Relaxed structures: Fddd TiSi2(111) on Im-3m W(100)

4 cells of TiSi2(111) on 9 of W(100), with [1-10] along [001]; the film is strained by +4.1% and −4.1% in the plane and +0.3% along its normal. The learned potential PET-MAD placed the film on the substrate, for up to three pairs of terminations. DFT then relaxed up to 6 Å on each side of the interface, with the rest of the substrate held and the rest of the film rigid, and the same atoms of each slab alone.

The interface (64 Si, 32 Ti and 72 W atoms), relaxed in r2SCAN+rVV10:
168
Lattice="-9.4765 0 0 -3.1589 -9.4765 0 0 0 40.32" pbc="T T F"
W -11.05 -7.898 7.061
W -7.891 -7.898 7.061
W -4.732 -7.898 7.061
W -11.05 -4.739 7.061
W -7.891 -4.739 7.061
W -4.732 -4.739 7.061
W -7.891 -1.58 7.061
W -4.732 -1.58 7.061
W -1.573 -1.58 7.061
W -9.474 -6.317 8.456
W -6.315 -6.317 8.456
W -3.156 -6.317 8.456
W -9.474 -3.158 8.456
W -6.315 -3.158 8.456
W -3.156 -3.158 8.456
W -9.474 0.001 8.456
W -6.315 0.001 8.456
W -3.156 0.001 8.456
W -11.056 -7.897 10.107
W -7.897 -7.897 10.107
W -4.738 -7.897 10.107
W -7.897 -4.738 10.107
W -4.738 -4.738 10.107
W -1.579 -4.738 10.107
W -7.897 -1.579 10.107
W -4.738 -1.579 10.107
W -1.579 -1.579 10.107
W -9.477 -6.318 11.65
W -6.318 -6.318 11.65
W -3.159 -6.318 11.65
W -9.477 -3.159 11.65
W -6.318 -3.159 11.65
W -3.159 -3.159 11.65
W -6.318 0 11.65
W -3.159 0 11.65
W 0 0 11.65
W -11.058 -7.901 13.226
W -7.904 -7.897 13.232
W -4.743 -7.898 13.227
W -4.739 -4.731 13.249
W -7.899 -4.728 13.251
W -1.581 -4.728 13.253
W -7.898 -1.595 13.251
W -4.739 -1.593 13.258
W -1.584 -1.589 13.25
W -9.49 -6.304 14.783
W -6.321 -6.305 14.795
W -3.16 -6.315 14.774
W -9.486 -3.162 14.846
W -6.316 -3.166 14.839
W -3.157 -3.16 14.846
W -6.316 -0.026 14.784
W -3.166 -0.007 14.783
W -0.005 -0.017 14.793
W -11.053 -7.937 16.321
W -7.927 -7.88 16.323
W -4.749 -7.897 16.327
W -7.934 -4.75 16.415
W -4.728 -4.749 16.402
W -1.583 -4.737 16.44
W -7.896 -1.59 16.413
W -1.584 -1.565 16.405
W -4.738 -1.586 16.457
W -3.105 -6.464 17.826
W -9.406 -9.382 17.927
W -6.418 -9.311 17.851
W -9.575 -6.52 17.917
W -3.177 -9.393 17.988
W -6.311 -6.38 17.989
W -6.291 -3.253 18.01
W -3.104 -3.165 18.059
W -9.512 -3.086 18.123
Si -8.139 -4.931 19.056
Si -4.474 -4.908 19.143
Si -7.672 -1.512 19.114
Si -1.87 -1.238 19.084
Si -7.836 -7.87 19.493
Si -2.823 -7.813 19.984
Ti -11.107 -5.554 20.085
Ti -4.663 -0.98 20.075
Si -1.382 -3.103 20.303
Si -5.907 -3.117 20.472
Ti -6.321 -5.622 20.574
Ti -9.475 -0.876 20.575
Ti -5.327 -8.43 20.981
Ti -9.983 -8.394 21.061
Ti -8.374 -3.597 21.204
Ti -3.643 -3.721 21.343
Si -3.946 -6.283 21.566
Si -8.645 -6.248 21.578
Si -7.122 -1.386 21.663
Si -2.451 -1.421 21.677
Si -7.707 -9.07 22.371
Si -10.78 -4.375 22.515
Si -12.41 -8.967 22.555
Si -6.015 -4.328 22.662
Si -6.439 -6.89 22.819
Si -11.123 -6.813 22.784
Si -9.608 -2.083 22.849
Si -4.812 -2.079 22.853
Si -8.534 -4.874 23.718
Si -3.768 -4.897 23.739
Si -6.937 -0.114 23.744
Si -2.217 -0.11 23.757
Ti -8.77 -7.425 24.05
Ti -4.036 -7.394 24.091
Ti -2.469 -2.671 24.064
Ti -7.209 -2.642 24.068
Ti -10.916 -5.463 24.983
Ti -6.178 -5.463 24.983
Ti -9.337 -0.724 24.983
Ti -4.598 -0.724 24.983
Si -11.148 -8.009 25.311
Si -6.41 -8.009 25.311
Si -9.569 -3.271 25.311
Si -4.83 -3.271 25.311
Si -8.565 -6.093 26.238
Si -3.826 -6.093 26.238
Si -6.985 -1.355 26.238
Si -2.247 -1.355 26.238
Si -8.922 -8.578 26.534
Si -4.184 -8.578 26.534
Si -7.343 -3.84 26.534
Si -2.604 -3.84 26.534
Si -11.073 -6.669 27.451
Si -6.335 -6.669 27.451
Si -9.494 -1.931 27.451
Si -4.756 -1.931 27.451
Ti -11.31 -9.207 27.789
Ti -6.571 -9.207 27.789
Ti -9.73 -4.468 27.789
Ti -4.992 -4.468 27.789
Ti -8.715 -7.242 28.682
Ti -3.977 -7.242 28.682
Ti -7.136 -2.504 28.682
Ti -2.398 -2.504 28.682
Si -7.354 -5.083 29.003
Si -2.616 -5.083 29.003
Si -5.775 -0.345 29.003
Si -1.036 -0.345 29.003
Si -11.104 -7.84 29.965
Si -6.366 -7.84 29.965
Si -9.525 -3.102 29.965
Si -4.787 -3.102 29.965
Si -9.845 -5.596 30.262
Si -5.107 -5.596 30.262
Si -8.266 -0.858 30.262
Si -3.527 -0.858 30.262
Si -8.818 -8.412 30.986
Si -4.08 -8.412 30.986
Si -7.238 -3.674 30.986
Si -2.5 -3.674 30.986
Ti -7.494 -6.198 31.581
Ti -2.756 -6.198 31.581
Ti -5.915 -1.46 31.581
Ti -1.177 -1.46 31.581
Ti -11.184 -8.969 32.383
Ti -6.446 -8.969 32.383
Ti -9.604 -4.231 32.383
Ti -4.866 -4.231 32.383
Si -9.956 -6.695 32.735
Si -5.218 -6.695 32.735
Si -8.377 -1.956 32.735
Si -3.639 -1.956 32.735
Si -8.77 -8.693 33.321
Si -4.032 -8.693 33.321
Si -7.191 -3.955 33.321
Si -2.453 -3.955 33.321

The strained slab of Fddd TiSi2(111) alone (64 Si and 32 Ti atoms), relaxed in r2SCAN+rVV10:
96
Lattice="-9.4765 0 0 -3.1589 -9.4765 0 0 0 26.88" pbc="T T F"
Si -8.744 -5.916 6.43
Si -4.006 -5.917 6.43
Si -7.165 -1.178 6.43
Si -2.427 -1.179 6.43
Si -7.612 -7.953 7.115
Si -2.874 -7.953 7.115
Si -6.033 -3.214 7.115
Si -1.294 -3.215 7.115
Ti -11.079 -5.703 7.413
Ti -6.341 -5.703 7.413
Ti -9.5 -0.965 7.413
Ti -4.762 -0.965 7.413
Ti -10.037 -8.482 8.239
Ti -5.299 -8.482 8.239
Ti -8.458 -3.744 8.239
Ti -3.72 -3.744 8.239
Si -8.764 -6.271 8.777
Si -4.025 -6.271 8.777
Si -7.184 -1.533 8.777
Si -2.446 -1.533 8.777
Si -12.428 -9.087 9.556
Si -7.69 -9.087 9.556
Si -10.849 -4.349 9.556
Si -6.11 -4.349 9.556
Si -11.184 -6.838 9.856
Si -6.446 -6.838 9.856
Si -9.604 -2.1 9.856
Si -4.866 -2.1 9.856
Si -8.565 -4.885 10.795
Si -3.826 -4.885 10.795
Si -6.985 -0.147 10.795
Si -2.247 -0.147 10.795
Ti -8.807 -7.438 11.123
Ti -4.069 -7.438 11.123
Ti -7.227 -2.7 11.123
Ti -2.489 -2.7 11.123
Ti -10.95 -5.491 12.039
Ti -6.212 -5.491 12.039
Ti -9.371 -0.753 12.039
Ti -4.633 -0.753 12.039
Si -11.182 -8.037 12.367
Si -6.444 -8.037 12.367
Si -9.603 -3.299 12.367
Si -4.865 -3.299 12.367
Si -8.599 -6.122 13.294
Si -3.861 -6.122 13.294
Si -7.019 -1.383 13.294
Si -2.281 -1.383 13.294
Si -8.956 -8.606 13.59
Si -4.218 -8.606 13.59
Si -7.377 -3.868 13.59
Si -2.639 -3.868 13.59
Si -11.107 -6.697 14.507
Si -6.369 -6.697 14.507
Si -9.528 -1.959 14.507
Si -4.79 -1.959 14.507
Ti -11.344 -9.235 14.845
Ti -6.606 -9.235 14.845
Ti -9.764 -4.497 14.845
Ti -5.026 -4.497 14.845
Ti -8.75 -7.27 15.738
Ti -4.011 -7.27 15.738
Ti -7.17 -2.532 15.738
Ti -2.432 -2.532 15.738
Si -7.388 -5.112 16.059
Si -2.65 -5.112 16.059
Si -5.809 -0.373 16.059
Si -1.071 -0.373 16.059
Si -11.138 -7.869 17.02
Si -6.4 -7.869 17.02
Si -9.559 -3.13 17.02
Si -4.821 -3.13 17.02
Si -9.879 -5.624 17.318
Si -5.141 -5.624 17.318
Si -8.3 -0.886 17.318
Si -3.562 -0.886 17.318
Si -8.852 -8.44 18.042
Si -4.114 -8.44 18.042
Si -7.273 -3.702 18.042
Si -2.534 -3.702 18.042
Ti -7.529 -6.227 18.637
Ti -2.79 -6.227 18.637
Ti -5.949 -1.488 18.637
Ti -1.211 -1.488 18.637
Ti -11.218 -8.997 19.439
Ti -6.48 -8.997 19.439
Ti -9.639 -4.259 19.439
Ti -4.9 -4.259 19.439
Si -9.99 -6.723 19.791
Si -5.252 -6.723 19.791
Si -8.411 -1.984 19.791
Si -3.673 -1.984 19.791
Si -8.805 -8.721 20.377
Si -4.066 -8.721 20.377
Si -7.225 -3.983 20.377
Si -2.487 -3.983 20.377
